Relaxed structures: P-4m2 AlGaAs2(100) [zincblende (110)] on I-42d CuAlSe2(101)

3 cells of AlGaAs2(100) on 2 of CuAlSe2(101), with [001] along [010]; the film is strained by +3.0% and −1.7% in the plane and +0.2% along its normal. The learned potential PET-MAD placed the film on the substrate, for up to three pairs of terminations. DFT then relaxed up to 6 Å on each side of the interface, with the rest of the substrate held and the rest of the film rigid, and the same atoms of each slab alone.

The interface (38 Al, 36 As, 20 Cu, 18 Ga and 40 Se atoms), relaxed in r2SCAN+rVV10:
152
Lattice="5.5753 0 0 0 12.3435 0 0 0 61.44" pbc="T T F"
Se 4.197 5.327 6.713
Se 1.409 11.499 6.713
Se 1.351 2.928 7.673
Se 4.138 9.099 7.673
Al 2.342 0.839 7.96
Al 5.13 7.01 7.96
Al 2.795 4.652 8.46
Al 0.007 10.823 8.46
Se 4.282 0.416 9.215
Se 1.495 6.588 9.215
Cu 0.175 2.303 9.655
Cu 2.963 8.474 9.655
Se 4.17 4.068 10.369
Se 1.383 10.24 10.369
Cu 5.533 5.962 10.945
Cu 2.746 12.133 10.945
Se 1.403 1.677 11.641
Se 4.191 7.849 11.641
Al 2.788 3.53 12.237
Al 0 9.701 12.237
Se 1.405 5.387 12.859
Se 4.193 11.559 12.859
Al 0 1.073 13.481
Al 2.788 7.245 13.481
Se 4.181 2.926 14.092
Se 1.394 9.098 14.092
Cu 0 4.789 14.724
Cu 2.788 10.961 14.724
Se 1.382 0.475 15.346
Se 4.17 6.646 15.346
Cu 2.788 2.333 15.968
Cu 0 8.504 15.968
Se 1.394 4.195 16.6
Se 4.181 10.367 16.6
Al 2.788 6.048 17.211
Al 0 12.22 17.211
Se 4.193 1.734 17.833
Se 1.405 7.906 17.833
Al 0 3.592 18.455
Al 2.788 9.763 18.455
Se 4.181 5.444 19.067
Se 1.394 11.616 19.067
Cu 2.788 1.135 19.698
Cu 0 7.307 19.698
Se 1.382 2.993 20.32
Se 4.17 9.165 20.32
Cu 2.788 4.851 20.942
Cu 0 11.023 20.942
Se 4.181 0.542 21.574
Se 1.394 6.714 21.574
Al 0 2.394 22.186
Al 2.788 8.566 22.186
Se 4.193 4.252 22.807
Se 1.405 10.424 22.807
Al 0 6.11 23.429
Al 2.788 12.282 23.429
Se 1.394 1.791 24.041
Se 4.181 7.962 24.041
Cu 2.788 3.654 24.673
Cu 0 9.825 24.673
Se 1.382 5.511 25.294
Se 4.17 11.683 25.294
Cu 5.557 1.232 25.937
Cu 2.809 7.349 25.936
Se 4.193 3.084 26.609
Se 1.304 9.176 26.563
Al 2.647 11.099 27.02
Al 5.572 4.968 27.181
Se 1.559 0.74 27.725
Se 4.081 6.689 27.859
Al 5.325 8.629 28.337
Al 3.005 2.519 28.637
Se 3.903 10.463 28.895
Se 1.538 4.488 29.028
Cu 5.446 12.188 29.027
Se 4.694 1.704 30.253
Cu 1.758 6.284 30.539
Cu 2.108 10.048 30.482
Se 0.494 8.367 30.572
Cu 1.02 3.022 30.822
As 3.001 6.808 32.427
Al 4.362 8.888 32.419
As 2.958 10.979 32.397
Al 4.005 0.836 32.476
As 2.555 2.8 32.568
Al 3.966 4.715 32.969
As 0.04 0.665 34.386
Ga 1.545 6.877 34.433
As 0.152 8.909 34.443
Ga 1.535 10.967 34.394
As 0.142 4.801 34.589
Ga 1.384 2.7 34.655
Al 4.274 0.643 36.463
As 2.921 2.717 36.533
Al 4.23 4.819 36.534
As 2.892 6.874 36.491
Al 4.286 8.922 36.459
As 2.876 10.963 36.47
As 0.096 0.684 38.494
Ga 1.48 2.738 38.493
As 0.096 4.799 38.494
Ga 1.48 6.853 38.493
As 0.096 8.914 38.494
Ga 1.48 10.967 38.493
Al 4.266 0.666 40.496
As 2.902 2.721 40.495
Al 4.266 4.78 40.496
As 2.902 6.835 40.495
Al 4.266 8.895 40.496
As 2.902 10.95 40.495
As 0.096 0.684 42.497
Ga 1.48 2.738 42.497
As 0.096 4.799 42.497
Ga 1.48 6.853 42.497
As 0.096 8.914 42.497
Ga 1.48 10.967 42.497
Al 4.266 0.666 44.499
As 2.902 2.721 44.499
Al 4.266 4.78 44.499
As 2.902 6.835 44.499
Al 4.266 8.895 44.499
As 2.902 10.95 44.499
As 0.096 0.684 46.501
Ga 1.48 2.738 46.501
As 0.096 4.799 46.501
Ga 1.48 6.853 46.501
As 0.096 8.914 46.501
Ga 1.48 10.967 46.501
Al 4.266 0.666 48.503
As 2.902 2.721 48.502
Al 4.266 4.78 48.503
As 2.902 6.835 48.502
Al 4.266 8.895 48.503
As 2.902 10.95 48.502
As 0.069 0.668 50.526
Ga 1.464 2.725 50.483
As 0.069 4.782 50.526
Ga 1.464 6.839 50.483
As 0.069 8.897 50.526
Ga 1.464 10.954 50.483
As 2.909 2.722 52.486
As 2.909 6.836 52.486
As 2.909 10.951 52.486
Al 4.276 0.664 52.598
Al 4.276 4.779 52.598
Al 4.276 8.893 52.598
Ga 1.064 2.721 54.058
Ga 1.064 6.836 54.058
Ga 1.064 10.95 54.058
As 5.5 0.662 54.735
As 5.5 4.777 54.735
As 5.5 8.891 54.735

The strained slab of P-4m2 AlGaAs2(100) [zincblende (110)] alone (18 Al, 36 As and 18 Ga atoms), relaxed in r2SCAN+rVV10:
72
Lattice="5.5753 0 0 0 12.3435 0 0 0 35.84" pbc="T T F"
As 2.694 2.731 6.686
As 2.694 6.846 6.685
As 2.694 10.961 6.686
Al 3.846 0.676 7.324
Al 3.846 4.792 7.321
Al 3.845 8.906 7.322
Ga 1.484 2.731 8.836
Ga 1.485 6.846 8.836
Ga 1.485 10.959 8.836
As 0.094 0.673 8.919
As 0.093 4.789 8.916
As 0.092 8.903 8.918
Al 4.243 0.678 10.925
As 2.87 2.735 10.9
Al 4.243 4.793 10.924
As 2.869 6.849 10.9
Al 4.242 8.906 10.925
As 2.869 10.964 10.9
As 0.085 0.679 12.913
Ga 1.469 2.733 12.913
As 0.085 4.794 12.913
Ga 1.469 6.848 12.913
As 0.085 8.909 12.913
Ga 1.469 10.962 12.913
Al 4.255 0.661 14.915
As 2.891 2.716 14.915
Al 4.255 4.776 14.915
As 2.891 6.83 14.915
Al 4.255 8.89 14.915
As 2.891 10.945 14.915
As 0.085 0.679 16.917
Ga 1.469 2.733 16.917
As 0.085 4.794 16.917
Ga 1.469 6.848 16.917
As 0.085 8.909 16.917
Ga 1.469 10.962 16.917
Al 4.255 0.661 18.919
As 2.891 2.716 18.918
Al 4.255 4.776 18.919
As 2.891 6.83 18.918
Al 4.255 8.89 18.919
As 2.891 10.945 18.918
As 0.085 0.679 20.921
Ga 1.469 2.733 20.921
As 0.085 4.794 20.921
Ga 1.469 6.848 20.921
As 0.085 8.909 20.921
Ga 1.469 10.962 20.921
Al 4.255 0.661 22.923
As 2.891 2.716 22.922
Al 4.255 4.776 22.923
As 2.891 6.83 22.922
Al 4.255 8.89 22.923
As 2.891 10.945 22.922
As 0.058 0.663 24.945
Ga 1.453 2.72 24.903
As 0.058 4.777 24.945
Ga 1.453 6.834 24.903
As 0.058 8.892 24.945
Ga 1.453 10.949 24.903
As 2.898 2.717 26.905
As 2.898 6.831 26.905
As 2.898 10.946 26.905
Al 4.265 0.659 27.018
Al 4.265 4.774 27.018
Al 4.265 8.889 27.018
Ga 1.053 2.716 28.477
Ga 1.053 6.831 28.477
Ga 1.053 10.945 28.477
As 5.489 0.657 29.155
As 5.489 4.772 29.155
As 5.489 8.886 29.155

The interface (38 Al, 36 As, 20 Cu, 18 Ga and 40 Se atoms), relaxed in r2SCAN+rVV10:
152
Lattice="5.5753 0 0 0 12.3435 0 0 0 61.44" pbc="T T F"
Se 3.804 1.655 6.759
Se 1.016 7.827 6.759
Cu 5.459 0.36 7.544
Cu 2.671 6.532 7.544
Cu 5.234 2.908 8.096
Cu 2.446 9.079 8.096
Se 4.31 5.214 8.384
Se 1.522 11.385 8.384
Al 2.887 1.017 8.836
Al 0.099 7.189 8.836
Se 1.459 2.843 9.598
Se 4.247 9.015 9.598
Al 2.794 4.758 10.19
Al 0.006 10.93 10.19
Se 4.179 0.419 10.808
Se 1.391 6.59 10.808
Cu 0 2.277 11.426
Cu 2.787 8.448 11.426
Se 4.17 4.128 12.055
Se 1.382 10.3 12.055
Cu 0 5.986 12.677
Cu 2.788 12.158 12.677
Se 1.394 1.677 13.309
Se 4.181 7.849 13.309
Al 2.788 3.53 13.92
Al 0 9.701 13.92
Se 1.405 5.387 14.542
Se 4.193 11.559 14.542
Al 0 1.073 15.164
Al 2.788 7.245 15.164
Se 4.181 2.926 15.776
Se 1.394 9.098 15.776
Cu 0 4.789 16.407
Cu 2.788 10.961 16.407
Se 1.382 0.475 17.029
Se 4.17 6.646 17.029
Cu 2.788 2.333 17.651
Cu 0 8.504 17.651
Se 1.394 4.195 18.283
Se 4.181 10.367 18.283
Al 2.788 6.048 18.895
Al 0 12.22 18.895
Se 4.193 1.734 19.516
Se 1.405 7.906 19.516
Al 0 3.592 20.138
Al 2.788 9.763 20.138
Se 4.181 5.444 20.75
Se 1.394 11.616 20.75
Cu 2.788 1.135 21.382
Cu 0 7.307 21.382
Se 1.382 2.993 22.003
Se 4.17 9.165 22.003
Cu 2.788 4.851 22.625
Cu 0 11.023 22.625
Se 4.181 0.542 23.257
Se 1.394 6.714 23.257
Al 0 2.394 23.869
Al 2.788 8.566 23.869
Se 4.193 4.252 24.491
Se 1.405 10.424 24.491
Al 0 6.11 25.112
Al 2.788 12.282 25.112
Se 1.422 1.827 25.683
Se 4.131 7.905 25.779
Cu 5.537 9.766 26.299
Cu 2.8 3.683 26.368
Se 4.207 11.666 26.923
Se 1.379 5.525 27.017
Cu 5.506 1.282 27.468
Cu 2.825 7.315 27.773
Se 1.372 9.202 28.162
Se 4.138 3.078 28.266
Al 2.668 11.187 28.689
Al 0.038 4.829 28.874
Se 1.378 0.677 29.262
Se 4.287 6.682 29.753
Al 0.045 8.73 30.081
Al 2.972 2.179 30.254
Se 3.766 10.18 30.545
Se 1.682 4.35 30.612
As 0.644 0.219 32.431
Al 4.481 1.933 32.356
Al 4.69 6.445 32.373
As 0.174 4.186 32.515
As 0.482 8.474 32.47
Al 4.816 10.648 32.692
As 3.195 6.331 34.331
Ga 1.798 4.271 34.434
Ga 1.738 0.251 34.533
As 3.205 2.256 34.455
Ga 1.939 8.45 34.46
As 3.195 10.551 34.501
As 0.402 4.325 36.45
Al 4.601 6.368 36.408
As 0.423 8.415 36.415
As 0.372 0.212 36.53
Al 4.602 2.273 36.455
Al 4.624 10.481 36.469
Ga 1.822 0.202 38.458
As 3.207 2.256 38.458
Ga 1.822 4.317 38.458
As 3.207 6.37 38.458
Ga 1.822 8.431 38.458
As 3.207 10.485 38.458
As 0.4 0.219 40.46
Al 4.612 2.274 40.461
As 0.4 4.334 40.46
Al 4.612 6.389 40.461
As 0.4 8.448 40.46
Al 4.612 10.503 40.461
Ga 1.822 0.202 42.462
As 3.207 2.256 42.462
Ga 1.822 4.317 42.462
As 3.207 6.37 42.462
Ga 1.822 8.431 42.462
As 3.207 10.485 42.462
As 0.4 0.219 44.464
Al 4.612 2.274 44.464
As 0.4 4.334 44.464
Al 4.612 6.389 44.464
As 0.4 8.448 44.464
Al 4.612 10.503 44.464
Ga 1.822 0.202 46.466
As 3.207 2.256 46.466
Ga 1.822 4.317 46.466
As 3.207 6.37 46.466
Ga 1.822 8.431 46.466
As 3.207 10.485 46.466
As 0.4 0.219 48.467
Al 4.612 2.274 48.468
As 0.4 4.334 48.467
Al 4.612 6.389 48.468
As 0.4 8.448 48.467
Al 4.612 10.503 48.468
Ga 1.838 0.216 50.448
Ga 1.838 4.33 50.448
Ga 1.838 8.445 50.448
As 3.233 2.272 50.49
As 3.233 6.387 50.49
As 3.233 10.501 50.49
As 0.393 0.219 52.45
As 0.393 4.333 52.45
As 0.393 8.448 52.45
Al 4.602 2.276 52.563
Al 4.602 6.39 52.563
Al 4.602 10.505 52.563
Ga 2.239 0.219 54.023
Ga 2.239 4.334 54.023
Ga 2.239 8.448 54.023
As 3.377 2.278 54.7
As 3.377 6.393 54.7
As 3.377 10.507 54.7

The interface (38 Al, 36 As, 20 Cu, 18 Ga and 40 Se atoms), relaxed in r2SCAN+rVV10:
152
Lattice="5.5753 0 0 0 12.3435 0 0 0 61.44" pbc="T T F"
Se 3.804 1.655 6.757
Se 1.016 7.827 6.757
Cu 5.459 0.36 7.542
Cu 2.671 6.532 7.542
Cu 5.234 2.908 8.094
Cu 2.446 9.079 8.094
Se 4.31 5.214 8.383
Se 1.522 11.385 8.383
Al 2.887 1.017 8.835
Al 0.099 7.189 8.835
Se 1.459 2.843 9.596
Se 4.247 9.015 9.596
Al 2.794 4.758 10.189
Al 0.006 10.93 10.189
Se 4.179 0.419 10.806
Se 1.391 6.59 10.806
Cu 0 2.277 11.424
Cu 2.787 8.448 11.424
Se 4.17 4.128 12.053
Se 1.382 10.3 12.053
Cu 0 5.986 12.675
Cu 2.788 12.158 12.675
Se 1.394 1.677 13.307
Se 4.181 7.849 13.307
Al 2.788 3.53 13.919
Al 0 9.701 13.919
Se 1.405 5.387 14.54
Se 4.193 11.559 14.54
Al 0 1.073 15.162
Al 2.788 7.245 15.162
Se 4.181 2.926 15.774
Se 1.394 9.098 15.774
Cu 0 4.789 16.406
Cu 2.788 10.961 16.406
Se 1.382 0.475 17.027
Se 4.17 6.646 17.027
Cu 2.788 2.333 17.649
Cu 0 8.504 17.649
Se 1.394 4.195 18.281
Se 4.181 10.367 18.281
Al 2.788 6.048 18.893
Al 0 12.22 18.893
Se 4.193 1.734 19.515
Se 1.405 7.906 19.515
Al 0 3.592 20.136
Al 2.788 9.763 20.136
Se 4.181 5.444 20.748
Se 1.394 11.616 20.748
Cu 2.788 1.135 21.38
Cu 0 7.307 21.38
Se 1.382 2.993 22.002
Se 4.17 9.165 22.002
Cu 2.788 4.851 22.623
Cu 0 11.023 22.623
Se 4.181 0.542 23.255
Se 1.394 6.714 23.255
Al 0 2.394 23.867
Al 2.788 8.566 23.867
Se 4.193 4.252 24.489
Se 1.405 10.424 24.489
Al 0 6.11 25.11
Al 2.788 12.282 25.11
Se 1.425 1.828 25.681
Se 4.131 7.907 25.773
Cu 5.535 9.77 26.296
Cu 2.809 3.679 26.373
Se 4.203 11.667 26.927
Se 1.39 5.527 27.006
Cu 5.512 1.272 27.466
Cu 2.837 7.319 27.778
Se 1.365 9.21 28.16
Se 4.162 3.082 28.271
Al 2.675 11.183 28.707
Al 0.036 4.868 28.864
Se 1.394 0.693 29.264
Se 4.263 6.683 29.721
Al 5.555 8.726 30.035
Al 2.956 2.226 30.227
Se 1.683 4.382 30.617
Se 3.734 10.172 30.572
Ga 4.395 1.898 32.286
As 0.612 0.223 32.427
As 0.514 8.478 32.424
As 0.161 4.152 32.5
Ga 4.742 6.433 32.503
Ga 4.831 10.642 32.769
As 3.188 2.247 34.445
Al 1.786 4.253 34.425
As 3.155 6.329 34.375
Al 1.899 8.441 34.442
Al 1.725 0.258 34.528
As 3.147 10.54 34.514
As 0.394 4.313 36.444
Ga 4.588 6.359 36.433
As 0.408 8.412 36.413
As 0.358 0.204 36.528
Ga 4.575 2.262 36.453
Ga 4.593 10.477 36.476
Al 1.801 0.197 38.459
As 3.165 2.257 38.458
Al 1.801 4.312 38.459
As 3.165 6.372 38.458
Al 1.801 8.426 38.459
As 3.165 10.486 38.458
As 0.396 0.179 40.461
Ga 4.587 2.24 40.461
As 0.396 4.293 40.461
Ga 4.587 6.354 40.461
As 0.396 8.408 40.461
Ga 4.587 10.469 40.461
Al 1.801 0.197 42.463
As 3.165 2.257 42.462
Al 1.801 4.312 42.463
As 3.165 6.372 42.462
Al 1.801 8.426 42.463
As 3.165 10.486 42.462
As 0.396 0.179 44.465
Ga 4.587 2.24 44.464
As 0.396 4.293 44.465
Ga 4.587 6.354 44.464
As 0.396 8.408 44.465
Ga 4.587 10.469 44.464
Al 1.801 0.197 46.467
As 3.165 2.257 46.466
Al 1.801 4.312 46.467
As 3.165 6.372 46.466
Al 1.801 8.426 46.467
As 3.165 10.486 46.466
As 0.396 0.179 48.468
Ga 4.587 2.24 48.468
As 0.396 4.293 48.468
Ga 4.587 6.354 48.468
As 0.396 8.408 48.468
Ga 4.587 10.469 48.468
Al 1.813 0.181 50.457
As 3.187 2.238 50.482
Al 1.813 4.295 50.457
As 3.187 6.352 50.482
Al 1.813 8.41 50.457
As 3.187 10.467 50.482
As 0.386 0.184 52.463
Ga 4.571 2.242 52.545
As 0.386 4.299 52.463
Ga 4.571 6.356 52.545
As 0.386 8.413 52.463
Ga 4.571 10.471 52.545
Al 2.209 0.181 54.059
Al 2.209 4.296 54.059
Al 2.209 8.411 54.059
As 3.359 2.242 54.696
As 3.359 6.356 54.696
As 3.359 10.471 54.696

The strained slab of P-4m2 AlGaAs2(100) [zincblende (110)] alone (18 Al, 36 As and 18 Ga atoms), relaxed in r2SCAN+rVV10:
72
Lattice="5.5753 0 0 0 12.3435 0 0 0 35.84" pbc="T T F"
As 0.563 0.192 6.688
As 0.564 4.306 6.687
As 0.564 8.42 6.688
Ga 5.002 2.249 7.368
Ga 5.002 6.363 7.368
Ga 5.002 10.478 7.369
Al 1.789 0.192 8.825
Al 1.789 4.306 8.824
Al 1.789 8.421 8.824
As 3.158 2.249 8.933
As 3.158 6.364 8.933
As 3.158 10.478 8.933
As 0.419 0.191 10.891
Ga 4.607 2.248 10.935
As 0.42 4.306 10.89
Ga 4.607 6.363 10.935
As 0.419 8.42 10.891
Ga 4.606 10.477 10.935
Al 1.807 0.191 12.914
As 3.171 2.251 12.914
Al 1.807 4.306 12.914
As 3.171 6.365 12.914
Al 1.807 8.42 12.914
As 3.171 10.48 12.914
As 0.402 0.173 14.916
Ga 4.593 2.234 14.916
As 0.402 4.287 14.916
Ga 4.593 6.348 14.916
As 0.402 8.402 14.916
Ga 4.593 10.463 14.916
Al 1.807 0.191 16.918
As 3.171 2.251 16.917
Al 1.807 4.306 16.918
As 3.171 6.365 16.917
Al 1.807 8.42 16.918
As 3.171 10.48 16.917
As 0.402 0.173 18.92
Ga 4.593 2.234 18.92
As 0.402 4.287 18.92
Ga 4.593 6.348 18.92
As 0.402 8.402 18.92
Ga 4.593 10.463 18.92
Al 1.807 0.191 20.922
As 3.171 2.251 20.921
Al 1.807 4.306 20.922
As 3.171 6.365 20.921
Al 1.807 8.42 20.922
As 3.171 10.48 20.921
As 0.402 0.173 22.924
Ga 4.593 2.234 22.923
As 0.402 4.287 22.924
Ga 4.593 6.348 22.923
As 0.402 8.402 22.924
Ga 4.593 10.463 22.923
Al 1.819 0.175 24.912
As 3.193 2.232 24.937
Al 1.819 4.289 24.912
As 3.193 6.346 24.937
Al 1.819 8.404 24.912
As 3.193 10.461 24.937
As 0.392 0.178 26.918
As 0.392 4.293 26.918
As 0.392 8.407 26.918
Ga 4.577 2.236 27.001
Ga 4.577 6.351 27.001
Ga 4.577 10.465 27.001
Al 2.214 0.175 28.514
Al 2.214 4.29 28.514
Al 2.214 8.405 28.514
As 3.365 2.236 29.151
As 3.365 6.35 29.151
As 3.365 10.465 29.151
